Relaxed structures: Fm-3m CaTe(100) on Aea2 Si2CN4(100)

5 cells of CaTe(100) on 3 of Si2CN4(100), with [031] along [01-3]; the film is strained by +2.0% and −2.0% in the plane and +0.2% along its normal. The learned potential PET-MAD placed the film on the substrate, for up to three pairs of terminations. DFT then relaxed up to 6 Å on each side of the interface, with the rest of the substrate held and the rest of the film rigid, and the same atoms of each slab alone.

The interface (21 C, 30 Ca, 84 N, 42 Si and 30 Te atoms), relaxed in r2SCAN+rVV10:
207
Lattice="7.2527 6.9684 0 -7.2527 6.9684 0 0 0 50.4" pbc="T T F"
N -0.733 2.68 7.348
N -3.151 9.649 7.348
N 1.685 9.649 7.348
Si -2.223 2.332 7.842
N -4.987 5.424 7.835
N -0.152 5.425 7.835
N 4.683 5.424 7.835
C -5.122 6.603 7.804
C -0.287 6.603 7.804
C 4.548 6.603 7.804
N -5.366 7.804 7.774
N -0.531 7.804 7.774
N 4.304 7.804 7.774
Si -4.64 9.3 7.842
Si 0.195 9.3 7.842
Si -0.022 3.79 8.364
Si -2.439 10.758 8.364
Si 2.396 10.758 8.364
N -3.172 3.497 8.641
N 1.663 3.497 8.641
N -0.755 10.465 8.641
N -0.738 3.741 9.98
N -3.155 10.709 9.98
N 1.68 10.709 9.98
Si -2.417 4.102 10.099
Si 2.419 4.102 10.099
Si 0.001 11.07 10.099
N -2.688 5.763 10.282
N 2.147 5.763 10.282
N -0.27 12.732 10.282
C -2.635 6.93 10.581
C 2.201 6.93 10.581
C 7.036 6.93 10.581
N -0.228 1.131 10.868
N -2.646 8.1 10.868
N 2.189 8.1 10.868
Si 0.004 2.788 11.207
Si -2.413 9.756 11.207
Si 2.422 9.756 11.207
N -3.163 3.189 11.367
N 1.672 3.189 11.367
N -0.746 10.158 11.367
N -0.737 3.167 12.718
N -3.154 10.136 12.718
N 1.681 10.136 12.718
Si -2.412 2.816 12.872
Si 2.423 2.816 12.872
Si 0.005 9.784 12.872
N -5.109 8.164 13.257
N -0.274 8.164 13.257
N 4.561 8.164 13.257
C -5.077 6.968 13.398
C -0.242 6.968 13.398
C 4.593 6.968 13.398
N -5.109 5.772 13.539
N -0.274 5.772 13.539
N 4.561 5.772 13.539
Si 0.005 4.153 13.924
Si -2.412 11.121 13.924
Si 2.423 11.121 13.924
N -3.154 3.801 14.078
N 1.681 3.801 14.078
N -0.737 10.769 14.078
N -0.737 3.801 15.441
N -3.154 10.769 15.441
N 1.681 10.769 15.441
Si -2.412 4.153 15.596
Si 2.423 4.153 15.596
Si 0.005 11.121 15.596
N -2.692 5.772 15.98
N 2.144 5.772 15.98
N -0.274 12.741 15.98
C -2.66 6.968 16.122
C 2.175 6.968 16.122
C 7.01 6.968 16.122
N -0.274 1.196 16.263
N -2.692 8.164 16.263
N 2.144 8.164 16.263
Si 0.005 2.816 16.647
Si -2.412 9.784 16.647
Si 2.423 9.784 16.647
N -3.154 3.167 16.802
N 1.681 3.167 16.802
N -0.737 10.136 16.802
N -0.737 3.167 18.165
N -3.154 10.136 18.165
N 1.681 10.136 18.165
Si -2.412 2.816 18.319
Si 2.423 2.816 18.319
Si 0.005 9.784 18.319
N -5.109 8.164 18.704
N -0.274 8.164 18.704
N 4.561 8.164 18.704
C -5.077 6.968 18.845
C -0.242 6.968 18.845
C 4.593 6.968 18.845
N -5.109 5.772 18.986
N -0.274 5.772 18.986
N 4.561 5.772 18.986
Si 0.005 4.153 19.371
Si -2.412 11.121 19.371
Si 2.423 11.121 19.371
N -3.154 3.801 19.525
N 1.681 3.801 19.525
N -0.737 10.769 19.525
N -0.74 3.796 20.89
N -3.152 10.779 20.891
N 1.676 10.769 20.89
Si -2.413 4.169 21.034
Si 2.434 4.214 21.023
Si 0.003 11.149 21.034
N -2.615 5.824 21.33
N 2.21 5.87 21.345
N -0.264 12.789 21.379
C -2.629 7 21.569
C 7.047 7.004 21.59
C 2.164 7.034 21.653
N -0.2 1.22 21.807
N -2.708 8.178 21.822
N 2.065 8.194 21.982
Si 0.019 2.862 22.121
Si -2.4 9.818 22.118
N 1.684 3.262 22.25
Si 2.389 9.857 22.172
N -3.167 3.208 22.253
N -0.73 10.191 22.256
N -0.735 3.257 23.65
N -3.162 10.232 23.622
N -4.54 5.98 23.731
N 1.656 10.394 23.675
Si -2.405 2.824 23.772
Si 2.404 2.984 23.794
Si -0.026 10.063 23.849
C -4.815 7.133 23.949
N 4.694 8.058 23.94
N -0.06 5.988 24.058
C -0.196 7.194 24.125
N -5.134 8.278 24.245
C 4.447 6.952 24.309
N -0.401 8.381 24.254
Si -4.547 4.476 24.622
Si 0.105 4.391 24.684
N 4.108 5.827 24.702
Si -2.399 11.223 24.803
N -0.751 11.12 24.928
N -3.16 3.647 25.008
N 1.669 3.879 25.016
Ca 1.192 1.855 26.613
Ca 2.556 5.794 26.706
Te -4.7 5.81 26.96
Ca -1.587 7.451 27.02
Te -0.544 4.577 27.147
Te -3.126 10.122 27.11
Te 1.256 8.603 27.213
Ca 4.056 9.892 27.217
Ca -0.219 11.46 27.19
Te 5.728 7.323 27.29
Te 1.325 1.705 30.176
Te 2.7 5.854 30.236
Te -1.69 7.257 30.202
Ca -4.577 5.856 30.313
Ca 5.636 7.277 30.311
Ca 1.278 8.627 30.308
Te -3.075 3.12 30.364
Ca -0.147 4.463 30.358
Ca -3.093 10.094 30.359
Te -0.185 11.422 30.357
Ca 1.265 1.691 33.473
Ca -3.086 3.085 33.473
Te -0.185 4.479 33.473
Te -4.537 5.872 33.473
Ca 2.716 5.872 33.473
Ca -1.636 7.266 33.473
Te 5.617 7.266 33.473
Te 1.265 8.66 33.473
Te -3.086 10.053 33.473
Ca -0.185 11.447 33.473
Te 1.265 1.691 36.66
Te -3.086 3.085 36.66
Ca -0.185 4.479 36.66
Ca -4.537 5.872 36.66
Te 2.716 5.872 36.66
Te -1.636 7.266 36.66
Ca 5.617 7.266 36.66
Ca 1.265 8.66 36.66
Ca -3.086 10.053 36.66
Te -0.185 11.447 36.66
Te -0.183 4.483 39.812
Te -4.534 5.876 39.812
Te 5.619 7.27 39.812
Te 1.268 8.664 39.812
Te -3.084 10.057 39.812
Ca 1.273 1.696 39.866
Ca -3.079 3.089 39.866
Ca 2.723 5.877 39.866
Ca -1.628 7.27 39.866
Ca -0.178 11.451 39.866
Ca -0.184 4.477 42.905
Ca -4.536 5.87 42.905
Ca 5.618 7.264 42.905
Ca 1.266 8.658 42.905
Ca -3.086 10.052 42.905
Te 1.263 1.69 43.072
Te -3.088 3.083 43.072
Te 2.714 5.871 43.072
Te -1.638 7.264 43.072
Te -0.187 11.445 43.072

The strained slab of Fm-3m CaTe(100) alone (30 Ca and 30 Te atoms), relaxed in r2SCAN+rVV10:
60
Lattice="7.2527 6.9684 0 -7.2527 6.9684 0 0 0 30.24" pbc="T T F"
Te -0.173 4.49 7.118
Te -4.525 5.885 7.117
Te 5.633 7.28 7.114
Te 1.279 8.671 7.117
Te -3.073 10.064 7.118
Ca 1.276 1.701 7.286
Ca -3.071 3.097 7.285
Ca 2.731 5.883 7.288
Ca -1.623 7.276 7.287
Ca -0.172 11.456 7.285
Ca -0.171 4.488 10.318
Ca -4.522 5.881 10.319
Ca 5.631 7.275 10.318
Ca 1.279 8.669 10.318
Ca -3.071 10.064 10.318
Te 1.278 1.701 10.375
Te -3.074 3.095 10.374
Te 2.728 5.883 10.376
Te -1.623 7.278 10.375
Te -0.174 11.458 10.375
Ca 1.278 1.7 13.527
Ca -3.074 3.094 13.527
Te -0.173 4.487 13.527
Te -4.524 5.881 13.527
Ca 2.728 5.881 13.527
Ca -1.623 7.275 13.527
Te 5.629 7.275 13.527
Te 1.278 8.668 13.527
Te -3.074 10.062 13.527
Ca -0.173 11.456 13.527
Te 1.278 1.7 16.714
Te -3.074 3.094 16.714
Ca -0.173 4.487 16.714
Ca -4.524 5.881 16.714
Te 2.728 5.881 16.714
Te -1.623 7.275 16.714
Ca 5.629 7.275 16.714
Ca 1.278 8.668 16.714
Ca -3.074 10.062 16.714
Te -0.173 11.456 16.714
Ca 1.285 1.704 19.92
Ca -3.067 3.098 19.92
Te -0.17 4.492 19.866
Te -4.522 5.885 19.866
Ca 2.736 5.886 19.92
Ca -1.616 7.279 19.92
Te 5.632 7.279 19.866
Te 1.28 8.673 19.866
Te -3.071 10.066 19.866
Ca -0.165 11.46 19.92
Ca -0.172 4.486 22.959
Ca -4.524 5.879 22.959
Ca 5.63 7.273 22.959
Ca 1.279 8.667 22.959
Ca -3.073 10.06 22.959
Te 1.276 1.698 23.126
Te -3.076 3.092 23.126
Te 2.726 5.879 23.126
Te -1.625 7.273 23.126
Te -0.175 11.454 23.126
